Relaxed structures: AlLa on amorphous HfO2

The learned potential PET-MAD made the oxide and the electrode by melting and quenching. DFT then relaxed the atoms toward forces of 0.1 eV/Å.

A periodic stack of oxide and electrode (Al23Hf42La22O84), relaxed in r2SCAN:
171
Lattice="10.5 0 0 0 10.5 0 0 0 26.4143" pbc="T T T"
Hf 2.765 2.144 0.133
O 3.923 3.874 0.277
O 1.256 6.228 0.251
Hf 5.395 0.06 0.649
Hf 6.046 3.17 0.656
O 8.028 3.928 0.744
Hf 5.6 7.243 0.709
O 1.311 8.755 0.806
O 4.121 8.904 0.819
O 6.876 9.11 0.883
O 3.691 6.438 1.048
O 1.936 0.828 1.361
Hf 10.313 3.727 1.417
O 9.457 8.394 1.411
O 7.392 6.594 1.534
Hf 10.437 10.256 1.46
O 4.588 1.851 1.565
O 9.62 5.628 1.567
O 1.832 3.404 1.804
O 10.033 1.839 1.983
Hf 0.47 7.17 2.004
O 5.566 4.524 2.306
Hf 3.549 4.733 2.265
O 8.537 10.373 2.634
O 6.94 2.553 2.687
Hf 7.565 4.836 2.739
O 5.52 10.361 2.745
Hf 7.759 8.452 2.757
O 5.544 7.723 2.851
Hf 3.917 8.998 3.031
O 2.112 7.995 3.207
Hf 1.939 1.642 3.267
O 9.202 3.786 3.424
O 1.19 5.593 3.406
O 0.712 10.422 3.381
Hf 8.638 1.632 3.572
Hf 5.213 1.696 3.66
O 3.578 3.05 3.747
O 3.928 5.868 3.831
O 9.603 7.934 3.874
O 3.433 0.367 3.954
O 7.541 6.276 4.087
O 0.71 2.502 4.529
O 6.85 1.3 4.834
Hf 0.368 4.393 4.814
O 7.17 8.693 4.766
Hf 5.609 6.687 4.945
Hf 2.455 6.807 4.923
O 4.016 8.437 4.992
Hf 0.151 9.499 5.093
O 9.257 0.597 5.197
O 5.83 4.531 5.323
Hf 8.793 7.126 5.734
O 9.376 5.16 5.83
O 0.75 7.475 5.795
O 2.042 4.804 5.877
Hf 7.453 10.275 6.018
O 4.242 1.831 6.082
Hf 4.094 3.958 6.079
O 1.654 10.229 6.051
Hf 3.646 10.292 6.176
O 4.032 6.281 6.294
O 9.111 9.03 6.525
O 6.913 6.788 6.566
O 5.611 9.922 6.843
La 7.596 4.309 7.296
La 2.135 6.209 8.104
La 5.297 1.312 8.569
La 5.998 7.816 8.561
La 9.844 9.914 8.725
Al 4.938 4.567 8.844
Al 9.324 6.517 9.004
Al 2.85 9.305 8.972
Al 8.288 1.965 9.995
Al 3.005 3.535 10.064
Al 2.381 1.074 10.287
Al 0.968 7.761 10.465
Al 7.181 10.065 10.711
La 0.143 4.283 10.916
La 7.182 5.01 10.967
Al 8.832 7.852 11.182
La 3.526 6.151 11.755
La 10.234 0.094 11.937
La 5.478 2.271 11.863
La 3.72 9.298 12.053
Al 6.471 7.857 12.359
Al 8.683 2.674 12.825
Al 0.886 7.725 13.091
La 2.515 2.325 13.394
Al 1.289 5.274 13.956
La 8.727 6.031 14.043
La 7.097 0.153 14.256
Al 1.681 10.045 14.328
Al 5.5 7.875 14.835
Al 7.224 3.24 14.942
Al 9.998 1.52 14.969
La 4.333 4.684 14.95
Al 9.991 9.012 15.08
Al 4.098 10.294 15.32
La 2.524 7.427 15.944
Al 0.878 3.696 16.04
Al 7.826 8.156 16.175
Al 5.23 2.06 16.58
La 6.425 5.432 17.15
La 10.214 6.463 17.232
Al 8.88 10.374 17.167
La 1.699 0.816 17.315
La 8.777 2.803 17.878
La 5.718 9.551 17.988
La 3.015 4.088 18.467
O 6.413 5.215 19.537
O 2.457 1.514 19.575
O 6.776 8.29 19.907
Hf 7.962 6.663 19.987
O 5.064 10.395 20.15
Hf 0.773 2.425 20.377
O 1.443 4.29 20.411
O 9.322 2.274 20.477
O 4.144 3.409 20.886
Hf 3.86 1.206 21.022
O 9.263 5.231 21.005
Hf 0.498 6.39 21.042
O 9.35 7.68 21.071
Hf 5.798 4.581 21.289
Hf 6.422 9.489 21.426
O 8.409 10.263 21.375
O 2.611 6.305 21.576
O 6.987 6.182 21.914
O 2.855 10.059 21.859
O 7.213 3.468 21.997
Hf 8.23 1.652 22.051
O 1.932 2.268 22.086
O 0.958 8.205 22.1
O 6.25 0.978 22.196
Hf 2.619 4.309 22.245
O 4.964 8.242 22.377
Hf 9.662 9.092 22.567
Hf 2.88 8.044 22.681
O 0.668 4.986 22.817
Hf 8.68 4.828 22.877
O 4.576 5.116 22.886
O 4.042 1.507 23.135
O 7.485 8.674 23.103
O 0.14 0.452 23.155
O 9.306 2.97 23.353
Hf 2.317 0.543 23.579
Hf 6.261 7.193 23.625
O 8.054 0.837 24.074
Hf 5.769 1.244 24.246
O 7.113 5.327 24.199
O 2.168 6.796 24.305
O 2.663 4.083 24.396
O 2.67 9.235 24.433
O 9.567 8.709 24.484
Hf 9.966 1.643 24.742
O 9.51 5.688 24.654
Hf 0.972 5.249 24.845
O 5.707 3.167 24.905
Hf 4.581 4.837 24.912
O 5.938 9.868 24.987
O 1.458 1.5 25.142
O 4.681 7.004 25.058
Hf 7.976 9.509 25.359
O 7.226 7.512 25.485
O 4.067 0.981 25.618
O 0.085 3.479 25.875
Hf 8.061 5.738 26.076
Hf 2.635 7.801 26.062
O 9.453 0.327 26.192
O 6.731 1.38 26.376
O 6.004 5.285 26.382

A periodic stack of oxide and electrode (Al23Hf42La22O84), relaxed in r2SCAN:
171
Lattice="10.5 0 0 0 10.5 0 0 0 25.9481" pbc="T T T"
O 4.446 9.193 0.011
Hf 0.935 0.092 0.181
Hf 4.398 5.442 0.441
O 7.053 8.918 0.44
O 9.127 0.223 0.484
O 6.928 5.345 0.491
O 8.938 7.146 0.53
O 2.732 7.087 0.564
Hf 7.527 3.495 0.712
Hf 3.557 2.612 1.142
Hf 0.645 6.994 1.059
O 5.194 1.093 1.181
Hf 7.159 7.16 1.522
O 9.528 3.117 1.608
O 5.13 6.994 1.58
O 2.163 9.604 1.596
O 1.645 3.167 1.791
Hf 3.836 8.56 1.936
O 0.536 0.704 2.19
O 4.196 4.433 2.174
Hf 9.069 1.11 2.412
O 7.19 2.594 2.458
O 0.272 5.561 2.504
O 10.441 8.087 2.724
O 7.432 0.096 2.946
Hf 5.704 1.219 3.141
O 3.797 2.087 3.129
O 7.611 5.62 3.232
O 6.982 8.11 3.228
O 4.657 9.823 3.295
Hf 0.456 3.624 3.419
Hf 1.096 9.642 3.426
O 2.679 7.934 3.482
O 9.237 2.361 4.057
Hf 3.955 3.932 4.123
Hf 9.813 6.647 4.115
O 9.697 10.274 4.159
O 2.094 4.705 4.288
O 5.833 3.071 4.446
Hf 7.808 3.828 4.44
O 9.689 4.729 4.725
O 4.581 5.859 4.717
Hf 6.531 6.681 4.703
Hf 7.737 9.521 4.705
O 2.326 10.272 4.945
O 0.966 2.338 5.034
Hf 2.542 6.563 5.031
O 6.073 0.437 5.091
O 8.435 7.618 5.168
O 0.715 7.313 5.324
Hf 4.312 9.609 5.346
O 5.979 8.385 5.669
O 7.08 5.176 5.897
Hf 9.582 1.457 6.002
O 3.722 2.961 5.962
O 7.764 2.621 6.152
O 3.379 8.037 6.201
Hf 2.22 1.477 6.3
Hf 5.558 2.072 6.291
O 8.347 10.395 6.438
O 4.124 0.59 6.734
O 0.573 0.401 6.973
La 4.798 6.46 7.552
La 1.401 8.508 7.618
La 7.75 4.023 8.165
La 7.435 9.877 8.591
La 1.658 4.577 8.665
La 4.231 1.829 9.266
Al 4.532 8.981 9.308
La 0.113 1.177 9.379
Al 6.358 7.19 10.345
Al 2.89 7.099 10.437
Al 2.352 9.793 10.435
Al 4.725 4.989 10.467
Al 9.692 3.912 10.719
La 9.945 7.495 10.833
Al 7.365 2.046 10.982
Al 2.316 1.746 11.628
Al 8.621 10.355 11.656
La 5.237 9.994 12.136
Al 4.859 2.866 12.22
La 1.618 4.713 12.505
La 7.499 5.029 12.482
Al 9.713 2.154 12.759
La 0.749 9.726 13.347
Al 7.98 8.454 13.437
La 4.867 6.573 13.601
Al 9.95 6.865 14.055
La 7.039 0.925 14.462
La 2.933 1.758 14.696
Al 5.432 3.746 14.69
Al 1.886 7.288 15.076
Al 3.932 9.186 15.104
Al 10.108 1.391 15.424
La 8.659 4.311 15.388
Al 2.84 4.883 15.577
Al 6.42 8.392 15.833
Al 9.078 9.253 15.836
Al 1.097 3.291 16.804
Al 5 0.104 17.13
Al 6.46 5.969 17.148
La 1.655 10.088 17.18
La 10.019 6.553 17.434
La 4.626 3.3 17.67
La 3.394 7.271 17.894
La 9.416 1.897 18.875
La 7.034 8.866 18.97
O 1.2 6.316 19.106
O 3.699 5.09 19.177
O 0.622 0.052 19.393
Hf 1.85 4.46 19.421
O 9.152 7.606 19.617
O 3.409 2.429 19.858
Hf 5.5 5.596 19.887
Hf 0.703 8.452 19.915
O 5 7.613 20.034
O 8.092 0.481 20.111
O 0.815 2.705 20.156
O 6.062 3.521 20.167
Hf 2.016 1.046 20.543
Hf 5.135 1.557 20.473
O 9.098 3.688 20.501
O 5.798 10.117 20.843
Hf 3.963 9.102 20.969
O 7.085 5.822 21.283
O 1.742 4.7 21.491
O 0.427 7.251 21.548
O 1.893 9.405 21.461
Hf 8.911 7.107 21.575
Hf 7.537 3.753 21.672
O 9.518 9.29 21.765
O 3.703 0.715 21.866
O 4.414 5.582 21.944
O 7.198 8.25 21.891
Hf 7.66 10.244 21.904
Hf 0.156 3.433 22.033
O 6.421 1.973 22.212
O 1.294 1.658 22.412
O 9.209 5.139 22.649
O 8.983 2.267 22.715
Hf 5.862 6.743 22.864
O 4.547 8.376 22.934
Hf 0.647 8.715 23.043
Hf 2.753 5.105 23.177
O 3.726 3.181 23.421
O 6.724 4.427 23.522
O 1.985 7.047 23.625
Hf 2.85 1.25 23.665
O 1.091 3.971 23.821
O 9.552 7.539 23.76
Hf 5.595 2.821 23.987
O 7.573 10.262 24.078
O 4.853 0.893 24.244
O 2.211 9.776 24.217
O 10.12 10.223 24.157
O 7.219 7.013 24.321
Hf 8.995 1.465 24.521
O 4.449 6.24 24.474
Hf 8.747 5.698 24.575
Hf 3.395 8.092 24.597
O 8.953 3.697 25.168
Hf 8.796 8.846 25.232
O 0.303 1.87 25.274
O 7.115 1.917 25.367
Hf 5.968 0.001 25.634
O 0.125 5.638 25.625
O 2.649 1.379 25.775
O 2.751 4.349 25.813
O 5.205 3.51 25.924
Hf 0.71 3.739 25.919
O 0.344 8.647 25.862

A periodic stack of oxide and electrode (Al23Hf42La22O84), relaxed in r2SCAN:
171
Lattice="10.5 0 0 0 10.5 0 0 0 25.9838" pbc="T T T"
Hf 3.209 4.468 0.163
Hf 5.87 1.908 0.256
Hf 8.47 4.855 0.341
Hf 8.803 9.393 0.407
O 1.989 0.27 0.511
Hf 5.818 6.861 0.536
O 2.261 7.864 0.775
O 4.633 0.348 0.981
O 10.154 7.914 1.036
O 7.082 8.562 1.026
O 7.407 0.716 1.15
O 1.793 5.262 1.488
O 7.156 5.76 1.692
O 4.574 8.192 1.67
O 0.088 2.091 1.759
O 4.319 5.494 1.758
O 2.874 2.881 1.944
O 5.834 2.966 1.927
O 9.516 4.638 2.059
Hf 5.983 9.864 2.339
O 9.335 9.991 2.285
Hf 2.703 0.774 2.391
Hf 3.001 6.902 2.405
Hf 0.872 3.838 2.589
Hf 8.686 1.423 2.668
Hf 10.407 8.236 3.03
Hf 4.625 3.833 3.228
O 1.479 9.701 3.182
O 4.177 10.349 3.412
O 6.917 0.847 3.506
O 1.277 6.825 3.525
Hf 7.834 5.288 3.618
O 9.028 6.963 3.791
O 1.853 1.524 4.048
O 8.333 3.284 3.975
O 2.71 4.55 4.069
O 5.869 5.047 4.079
O 6.288 8.991 4.145
O 3.605 7.396 4.324
O 0.365 3.682 4.536
O 9.342 0.873 4.578
O 4.321 2.639 4.843
O 10.232 8.888 4.998
Hf 4.445 9.116 5.12
Hf 0.993 10.408 5.109
Hf 7.399 0.095 5.303
Hf 2.144 6.061 5.334
Hf 2.298 2.885 5.512
Hf 9.434 2.707 5.628
O 7.565 6.12 5.56
Hf 9.079 7.451 6.005
O 2.612 9.646 6.021
O 5.538 0.205 6.129
O 0.69 1.63 6.323
O 0.448 6.548 6.306
O 7.576 1.887 6.412
O 7.963 9.083 6.414
Hf 5.795 6.092 6.601
Hf 5.302 2.188 6.691
O 1.699 4.419 6.69
O 3.634 6.083 6.707
O 5.152 8.109 6.731
O 5.678 4.113 6.96
O 3.28 2.269 7.184
Al 0.132 5.037 7.554
La 2.805 8.022 8.108
La 6.546 9.288 8.419
La 1.616 1.008 8.708
La 3.452 4.424 8.651
La 7.994 3.331 8.82
Al 8.55 6.626 8.75
Al 10.158 8.735 8.998
Al 6.15 6.152 9.456
Al 5.065 1.821 9.647
Al 0.429 6.237 10.019
Al 0.599 3.54 10.304
Al 9.051 0.207 10.387
Al 4.046 9.992 10.537
Al 4.454 7.319 10.991
Al 6.471 0.628 11.461
Al 2.551 5.482 11.652
La 7.996 7.624 11.703
La 1.365 8.798 11.786
Al 0.261 1.44 12.027
Al 8.421 2.539 11.976
La 5.934 4.415 12.008
La 3.216 2.167 12.267
La 10.232 5.023 13.103
Al 8.609 10.473 13.13
La 5.372 9.052 13.632
Al 0.728 0.03 14.354
La 3.577 5.79 14.705
Al 1.26 7.757 14.651
La 6.311 2.373 14.827
Al 6.91 5.842 14.873
La 9.376 2.491 15.025
La 8.874 8.514 15.563
La 2.441 2.607 15.938
Al 0.713 5.635 16.177
La 3.16 9.797 16.254
Al 6.41 10.16 16.611
Al 8.62 5.022 16.805
Al 5.614 7.599 16.781
Al 0.235 0.447 16.894
O 2.485 2.745 18.31
La 5.741 4.629 18.36
La 8.242 1.527 18.584
La 2.923 7.205 18.725
La 0.523 4.029 18.85
La 8.434 7.37 19.013
Hf 5.272 9.54 19.044
O 3.046 9.904 19.002
O 0.393 7.86 19.278
Hf 0.736 9.861 19.351
Hf 3.154 1.445 19.619
O 5.169 0.969 19.719
O 9.309 10.148 19.992
O 6.884 3.077 20.072
O 6.904 5.848 20.221
O 4.125 3.305 20.318
O 6.787 8.758 20.308
O 9.62 2.81 20.366
O 9.662 5.583 20.37
O 1.346 1.024 20.553
O 1.917 5.641 20.555
Hf 5.51 7.183 20.993
Hf 8.227 4.298 21.096
Hf 0.472 6.963 21.175
Hf 5.629 2.128 21.405
O 1.552 8.733 21.395
Hf 3.479 4.747 21.481
Hf 8.185 9.75 21.597
O 9.164 7.926 21.695
O 3.664 1.121 21.898
O 6.487 0.37 21.99
Hf 0.217 2.006 22.046
O 4.505 8.835 22.287
O 9.112 0.864 22.543
O 1.81 3.472 22.538
O 4.877 5.869 22.461
Hf 2.691 9.729 22.644
O 7.045 3.094 22.671
O 7.643 5.569 22.711
O 9.519 3.669 22.752
O 4.567 3.412 22.881
O 0.232 6.356 23.106
O 7.394 8.678 23.325
O 1.507 0.859 23.5
Hf 8.708 7.077 23.59
Hf 5.757 9.781 23.647
Hf 3.183 2.116 23.72
Hf 6.089 4.759 23.77
Hf 8.432 2.14 24.078
Hf 0.469 4.332 24.098
O 3.936 0.181 24.298
O 2.18 8.659 24.337
O 6.686 0.926 24.578
O 9.707 8.459 24.701
O 2.02 5.601 24.884
O 7.273 6.28 25.092
O 5.142 8.428 25.114
O 1.838 3.093 25.165
O 9.823 5.821 25.225
O 7.117 3.509 25.34
O 4.834 5.447 25.295
Hf 0.874 7.332 25.331
O 9.344 0.597 25.368
O 4.275 2.787 25.375
O 9.657 3.283 25.495
Hf 0.547 1.552 25.631
Hf 3.485 9.306 25.904
